Relaxed crystal structures

Ga2HfTaN5 (P63mc), relaxed in r2SCAN:
{"group": "P6_3mc", "cell": {"a": 3.321, "c": 22.997}, "sites": [["Ga", "2b", "1/3", "2/3", 0], ["Ga", "2b", "1/3", "2/3", 0.3894], ["Hf", "2a", 0, 0, 0.1282], ["Ta", "2b", "1/3", "2/3", 0.7653], ["N", "2a", 0, 0, 0.2739], ["N", "2b", "1/3", "2/3", 0.0844], ["N", "2b", "1/3", "2/3", 0.4743], ["N", "2b", "1/3", "2/3", 0.6796], ["N", "2b", "1/3", "2/3", 0.8629]]}

Ga2HfTaN5 (Pna21), relaxed in r2SCAN:
{"group": "Pna2_1", "cell": {"a": 5.344, "b": 5.461, "c": 14.223}, "sites": [["Hf", "4a", 0.0366, 0.4937, 0.067], ["Ta", "4a", 0.4977, 0.4859, 0.9457], ["Ga", "4a", 0.5386, 0.5529, 0.2011], ["Ga", "4a", 0.971, 0.5519, 0.8136], ["N", "4a", 0.4288, 0.3761, 0.087], ["N", "4a", 0.1205, 0.3544, 0.9157], ["N", "4a", 0.2648, 0.7931, 0.9933], ["N", "4a", 0.906, 0.6102, 0.2006], ["N", "4a", 0.5956, 0.6093, 0.8104]]}

Ga2HfTaN5 (Cm), relaxed in r2SCAN:
{"group": "Cm", "cell": {"a": 5.631, "b": 9.497, "c": 25.114, "beta": 87.53}, "sites": [["N", "2a", 0, 0, 0], ["N", "4b", -0.0036, 0.338, 0.0047], ["Ta", "2a", 0.2946, 0, 0.035], ["Hf", "4b", 0.3049, 0.3296, 0.0504], ["N", "2a", 0.7228, 0, 0.0998], ["N", "4b", 0.6573, 0.3526, 0.0907], ["Ta", "2a", 0.0219, 0, 0.1424], ["N", "2a", 0.3097, 0, 0.194], ["N", "4b", 0.3519, 0.3511, 0.2011], ["Ta", "2a", 0.6178, 0, 0.2264], ["Hf", "4b", 0.6485, 0.3274, 0.2484], ["N", "2a", 0.0745, 0, 0.2987], ["N", "4b", 1.0005, 0.3548, 0.2845], ["Ta", "2a", 0.3717, 0, 0.3385], ["N", "2a", 0.6675, 0, 0.3899], ["N", "4b", 0.7115, 0.3503, 0.3969], ["Ta", "2a", -0.0277, 0, 0.4228], ["Hf", "4b", 0.0109, 0.3241, 0.4431], ["N", "2a", 0.4323, 0, 0.4942], ["N", "4b", 0.3587, 0.3553, 0.4798], ["Ta", "2a", 0.7084, 0, 0.5343], ["N", "2a", 1.054, 0, 0.5926], ["N", "4b", 0.0854, 0.3432, 0.5917], ["Ga", "2a", 0.3733, 0, 0.6179], ["Ga", "4b", 0.4123, 0.3259, 0.6169], ["N", "2a", 0.381, 0, 0.6959], ["N", "4b", 0.3858, 0.3312, 0.6958], ["Ga", "2a", 0.0466, 0, 0.7198], ["Ga", "4b", 0.0508, 0.3341, 0.7197], ["N", "2a", 0.0351, 0, 0.7987], ["N", "4b", 0.0364, 0.3337, 0.7982], ["Ga", "2a", 0.3623, 0, 0.8226], ["Ga", "4b", 0.361, 0.3325, 0.8224], ["N", "2a", 0.3461, 0, 0.9011], ["N", "4b", 0.3436, 0.332, 0.9011], ["Ga", "2a", 0.0079, 0, 0.9232], ["Ga", "4b", 0.0103, 0.333, 0.9261]]}

GaHfTaN4 (P41), relaxed in r2SCAN:
{"group": "P4_1", "cell": {"a": 6.207, "c": 8.782}, "sites": [["Hf", "4a", 0.0067, 0.253, 0.005], ["Ta", "4a", 0.5141, 0.2516, 0.0014], ["Ga", "4a", 0.2478, 0.2501, 0.3722], ["N", "4a", 0.2562, 0.0144, 0.9942], ["N", "4a", 0.7403, 0.0207, -0.0037], ["N", "4a", 0.2557, 0.4954, 0.9821], ["N", "4a", 0.7404, 0.4871, 0.0041]]}

Ga2HfTaN5 (Pmc21), relaxed in r2SCAN:
{"group": "Pmc2_1", "cell": {"a": 3.301, "b": 5.674, "c": 23.49}, "sites": [["Hf", "2a", 0, 0.0004, -0.0001], ["Hf", "2b", 0.5, 0.5078, 0], ["N", "2b", 0.5, 0.1731, 0.0526], ["Ta", "2b", 0.5, 0.1653, 0.1338], ["N", "2b", 0.5, 0.1574, 0.2438], ["Ga", "2b", 0.5, 0.163, 0.3751], ["N", "2b", 0.5, 0.1603, 0.4559], ["N", "2a", 0, 0.9921, 0.1495], ["Ga", "2a", 0, 0.0037, 0.267], ["N", "2a", 0, -0.0003, 0.349], ["N", "2a", 0, 0.6681, 0.0468], ["Ga", "2a", 0, 0.6607, 0.1261], ["N", "2a", 0, 0.6712, 0.2491], ["Ga", "2a", 0, 0.6657, 0.3748], ["N", "2a", 0, 0.6654, 0.4552], ["N", "2b", 0.5, 0.5045, 0.156], ["Ta", "2b", 0.5, 0.4954, 0.2548], ["N", "2b", 0.5, 0.4966, 0.3437]]}

Ga2HfTaN5 (Pca21), relaxed in r2SCAN:
{"group": "Pca2_1", "cell": {"a": 5.693, "b": 6.57, "c": 23.511}, "sites": [["Hf", "4a", 0.7536, 0.8704, 0], ["Hf", "4a", 0.7439, 0.3801, -0.0002], ["N", "4a", 0.4136, 0.8696, 0.0528], ["Ta", "4a", 0.4187, 0.8711, 0.1337], ["N", "4a", 0.4197, 0.8812, 0.2437], ["Ga", "4a", 0.417, 0.8761, 0.3761], ["N", "4a", 0.4187, 0.8767, 0.4567], ["N", "4a", 0.7571, 0.8701, 0.1488], ["Ga", "4a", 0.7451, 0.8823, 0.2676], ["N", "4a", 0.7482, 0.8771, 0.3494], ["N", "4a", 0.4168, 0.3773, 0.0469], ["Ga", "4a", 0.4209, 0.3817, 0.1263], ["N", "4a", 0.4118, 0.3672, 0.2497], ["Ga", "4a", 0.4164, 0.3735, 0.3739], ["N", "4a", 0.4157, 0.3725, 0.4546], ["N", "4a", 0.747, 0.3818, 0.1564], ["Ta", "4a", 0.7507, 0.3701, 0.2546], ["N", "4a", 0.7521, 0.3734, 0.3437]]}

Ga2HfTaN5 (Pm), relaxed in r2SCAN:
{"group": "Pm", "cell": {"a": 5.389, "b": 28.377, "c": 5.416, "beta": 89.92}, "sites": [["Hf", "1a", 0.94, 0, 0.515], ["Hf", "1a", 0.4395, 0, 0.943], ["N", "1a", 0.5526, 0, 0.3299], ["N", "1a", 0.0493, 0, 0.1241], ["N", "2c", 0.1979, 0.0476, 0.6787], ["N", "2c", 0.6989, 0.047, 0.7738], ["Ta", "2c", -0.01, 0.0678, -0.0129], ["Ta", "2c", 0.4917, 0.068, 0.468], ["N", "2c", 0.8016, 0.0927, 0.2811], ["N", "2c", 0.3041, 0.0908, 0.1688], ["Hf", "2c", 0.0585, 0.1416, 0.4463], ["Hf", "2c", 0.5556, 0.142, 0.0103], ["N", "2c", 0.4452, 0.1372, 0.6226], ["N", "2c", 0.9391, 0.1374, 0.832], ["N", "2c", 0.7966, 0.1902, 0.2813], ["N", "2c", 0.2867, 0.1859, 0.178], ["Ta", "2c", 0.0101, 0.2029, -0.0575], ["Ta", "2c", 0.5047, 0.2042, 0.5162], ["N", "2c", 0.1514, 0.22, 0.6181], ["N", "2c", 0.6464, 0.2245, 0.8376], ["Hf", "2c", 0.963, 0.2681, 0.3997], ["Ga", "2c", 0.4711, 0.274, 0.0297], ["N", "2c", 0.5759, 0.2766, 0.373], ["N", "2c", 0.1, 0.2771, 0.052], ["Ga", "2c", 0.4569, 0.3321, 0.544], ["Ga", "2c", 0.9585, 0.3321, 0.8888], ["N", "2c", 0.0858, 0.3324, 0.552], ["N", "2c", 0.5892, 0.3324, 0.8777], ["Ga", "2c", 0.9557, 0.3883, 0.3844], ["Ga", "2c", 0.457, 0.3878, 0.0464], ["N", "2c", 0.5858, 0.3883, 0.3815], ["N", "2c", 0.0867, 0.3883, 0.0499], ["Ga", "2c", 0.456, 0.4441, 0.5478], ["Ga", "2c", 0.956, 0.4441, 0.8837], ["N", "2c", 0.0856, 0.4441, 0.5485], ["N", "2c", 0.5857, 0.444, 0.8828], ["Ga", "1b", 0.9558, 0.5, 0.3834], ["Ga", "1b", 0.4561, 0.5, 0.0479], ["N", "1b", 0.5856, 0.5, 0.3831], ["N", "1b", 0.0857, 0.5, 0.0481]]}

Ga2HfTaN5 (Pmn21), relaxed in r2SCAN:
{"group": "Pmn2_1", "cell": {"a": 14.003, "b": 5.388, "c": 5.604}, "sites": [["Ta", "4b", 0.244, 0.7584, 0.99], ["N", "4b", 0.2166, 0.9307, 0.7011], ["N", "4b", 0.2123, 0.4191, 0.8886], ["Hf", "4b", 0.1316, 0.708, 0.4784], ["Ga", "4b", 0.1174, 0.2195, 0.0745], ["N", "4b", 0.1111, 0.3199, 0.4194], ["N", "4b", 0.1081, 0.8429, 0.137], ["Ga", "2a", 0, 0.1991, 0.5961], ["Ga", "2a", 0, 0.7033, 0.9627], ["N", "2a", 0, 0.8273, 0.634], ["N", "2a", 0, 0.3337, 0.9218]]}

Ga2HfTaN5 (Pm), relaxed in r2SCAN:
{"group": "Pm", "cell": {"a": 5.547, "b": 28.529, "c": 5.278, "beta": 89.85}, "sites": [["Hf", "1a", 0.933, 0, 0.515], ["Hf", "1a", 0.4316, 0, 0.9528], ["N", "1a", 0.5551, 0, 0.3349], ["N", "1a", 0.0506, 0, 0.1271], ["N", "2c", 0.1926, 0.0475, 0.6741], ["N", "2c", 0.6939, 0.0468, 0.7865], ["Ta", "2c", -0.0102, 0.0674, -0.0125], ["Ta", "2c", 0.4934, 0.0679, 0.475], ["N", "2c", 0.8029, 0.0917, 0.2904], ["N", "2c", 0.3053, 0.0892, 0.1672], ["Hf", "2c", 0.0674, 0.1397, 0.4501], ["Hf", "2c", 0.5602, 0.1399, 0.0125], ["N", "2c", 0.4434, 0.136, 0.6264], ["N", "2c", 0.9352, 0.1363, 0.8341], ["N", "2c", 0.8038, 0.1897, 0.2911], ["N", "2c", 0.2907, 0.1835, 0.1714], ["Ta", "2c", 0.013, 0.201, 0.9496], ["Ta", "2c", 0.5029, 0.2043, 0.5198], ["N", "2c", 0.1591, 0.2176, 0.6218], ["N", "2c", 0.6547, 0.2243, 0.8377], ["Hf", "2c", 0.9535, 0.2633, 0.4115], ["Ga", "2c", 0.4641, 0.2732, 0.0292], ["N", "2c", 0.5617, 0.2731, 0.3801], ["N", "2c", 0.1023, 0.2741, 0.0533], ["Ga", "2c", 0.5986, 0.3345, 0.5381], ["Ga", "2c", 0.9362, 0.3348, 0.039], ["N", "2c", 0.6017, 0.3329, 0.9071], ["N", "2c", 0.9328, 0.3372, 0.4236], ["Ga", "2c", 0.1046, 0.3898, 0.5425], ["Ga", "2c", 0.4371, 0.3883, 0.0398], ["N", "2c", 0.1061, 0.3891, 0.9157], ["N", "2c", 0.4334, 0.3893, 0.4126], ["Ga", "2c", 0.6054, 0.4445, 0.5408], ["Ga", "2c", 0.9367, 0.4447, 0.043], ["N", "2c", 0.6052, 0.4442, 0.9155], ["N", "2c", 0.9366, 0.4451, 0.416], ["Ga", "1b", 0.1049, 0.5, 0.5417], ["Ga", "1b", 0.4375, 0.5, 0.0414], ["N", "1b", 0.1057, 0.5, 0.9159], ["N", "1b", 0.4369, 0.5, 0.4158]]}

Ga2HfTaN5 (Pc), relaxed in r2SCAN:
{"group": "Pc", "cell": {"a": 28.575, "b": 5.396, "c": 5.381, "beta": 90.44}, "sites": [["Ta", "2a", 0.972, 0.2164, 0.498], ["N", "2a", 0.9569, 0.1192, 0.129], ["N", "2a", 0.9941, 0.5478, 0.2679], ["Hf", "2a", 0.0365, 0.2922, 0.0446], ["N", "2a", 0.0421, 0.1016, 0.4353], ["Ta", "2a", 0.1054, 0.2387, 0.4956], ["N", "2a", 0.0887, 0.4531, 0.7886], ["N", "2a", 0.1335, 0.9506, 0.6932], ["Hf", "2a", 0.1792, 0.2127, 0.9374], ["N", "2a", 0.1822, 0.4016, 0.5512], ["Ta", "2a", 0.2445, 0.268, 0.4863], ["N", "2a", 0.2284, 0.0455, 0.1941], ["N", "2a", 0.2749, 0.5522, 0.295], ["Hf", "2a", 0.321, 0.285, 0.0549], ["N", "2a", 0.32, 0.1006, 0.4392], ["Ta", "2a", 0.3832, 0.2122, 0.5074], ["N", "2a", 0.3729, 0.4433, 0.8093], ["N", "2a", 0.4078, 0.9159, 0.6801], ["Hf", "2a", 0.4508, 0.3028, 0.9521], ["N", "2a", 0.4621, 0.3477, 0.5693], ["Ga", "2a", 0.5168, 0.1767, 0.4405], ["N", "2a", 0.5162, 0.1608, 0.0692], ["Ga", "2a", 0.5721, 0.3293, 0.9414], ["N", "2a", 0.5723, 0.3354, 0.5715], ["Ga", "2a", 0.628, 0.1686, 0.4435], ["N", "2a", 0.6276, 0.1671, 0.0732], ["Ga", "2a", 0.6836, 0.3319, 0.9462], ["N", "2a", 0.6832, 0.3323, 0.5759], ["Ga", "2a", 0.7393, 0.1683, 0.4489], ["N", "2a", 0.7388, 0.1676, 0.0786], ["Ga", "2a", 0.795, 0.331, 0.9516], ["N", "2a", 0.7944, 0.3335, 0.5816], ["Ga", "2a", 0.8506, 0.1717, 0.455], ["N", "2a", 0.8498, 0.163, 0.0858], ["Ga", "2a", 0.907, 0.3179, 0.9668], ["N", "2a", 0.9049, 0.3423, 0.5918]]}

Ga2HfTaN5 (Pca21), relaxed in r2SCAN:
{"group": "Pca2_1", "cell": {"a": 5.414, "b": 28.493, "c": 5.367}, "sites": [["Ga", "4a", 0.9181, 0.0279, 0.457], ["N", "4a", 0.9172, 0.0279, 0.0863], ["Ga", "4a", 0.0812, 0.0837, 0.957], ["N", "4a", 0.0838, 0.0836, 0.5865], ["Ga", "4a", 0.9214, 0.1395, 0.4578], ["N", "4a", 0.9129, 0.139, 0.088], ["Ga", "4a", 0.0679, 0.196, 0.9668], ["N", "4a", 0.0923, 0.1945, 0.5909], ["N", "4a", 0.8696, 0.2463, 0.1257], ["Ta", "4a", 0.9651, 0.2612, 0.4936], ["N", "4a", 0.2982, 0.2849, 0.2607], ["Hf", "4a", 0.0451, 0.327, 0.0365], ["N", "4a", 0.8495, 0.3313, 0.4258], ["N", "4a", 0.1981, 0.3819, 0.7891], ["Ta", "4a", 0.9736, 0.395, 0.4841], ["N", "4a", 0.6926, 0.4227, 0.6803], ["Hf", "4a", 1.0199, 0.4628, 0.9249], ["N", "4a", 0.1211, 0.4733, 0.5408]]}

Ga2HfTaN5 (Pc), relaxed in r2SCAN:
{"group": "Pc", "cell": {"a": 14.178, "b": 5.451, "c": 5.363, "beta": 90.98}, "sites": [["Ta", "2a", 0.944, 0.2139, 0.498], ["N", "2a", 0.9129, 0.1191, 0.1287], ["N", "2a", 0.9919, 0.5483, 0.2659], ["Hf", "2a", 0.077, 0.2963, 0.0464], ["N", "2a", 0.0826, 0.0983, 0.4336], ["Ta", "2a", 0.2114, 0.2141, 0.5027], ["N", "2a", 0.1878, 0.4466, 0.8007], ["N", "2a", 0.2623, 0.9266, 0.6858], ["Hf", "2a", 0.3433, 0.3003, 0.953], ["N", "2a", 0.3669, 0.3514, 0.569], ["Ga", "2a", 0.4763, 0.1773, 0.4429], ["N", "2a", 0.4754, 0.1585, 0.0702], ["Ga", "2a", 0.5875, 0.3283, 0.9459], ["N", "2a", 0.5877, 0.3385, 0.5753], ["Ga", "2a", 0.7001, 0.1721, 0.4514], ["N", "2a", 0.6982, 0.1608, 0.0811], ["Ga", "2a", 0.8131, 0.3183, 0.9657], ["N", "2a", 0.8094, 0.3441, 0.5898]]}

Ga2HfTaN5 (Pmc21), relaxed in r2SCAN:
{"group": "Pmc2_1", "cell": {"a": 3.222, "b": 23.767, "c": 5.404}, "sites": [["Ga", "2a", 0, 0.0389, -0.0001], ["Ga", "2a", 0, 0.4603, 0.2917], ["Ga", "2b", 0.5, 0.0755, 0.5], ["Ga", "2b", 0.5, 0.1538, 0.9982], ["Hf", "2a", 0, 0.2029, 0.4906], ["Hf", "2b", 0.5, 0.4119, 0.7996], ["Ta", "2a", 0, 0.2857, 0.9005], ["Ta", "2b", 0.5, 0.3288, 0.3898], ["N", "2a", 0, 0.0381, 0.3717], ["N", "2a", 0, 0.192, 0.8907], ["N", "2a", 0, 0.2753, 0.2679], ["N", "2a", 0, 0.3536, 0.632], ["N", "2a", 0, 0.4628, 0.9232], ["N", "2b", 0.5, 0.0763, 0.8712], ["N", "2b", 0.5, 0.1519, 0.3678], ["N", "2b", 0.5, 0.261, 0.6584], ["N", "2b", 0.5, 0.3394, 0.0222], ["N", "2b", 0.5, 0.4223, 0.3992]]}
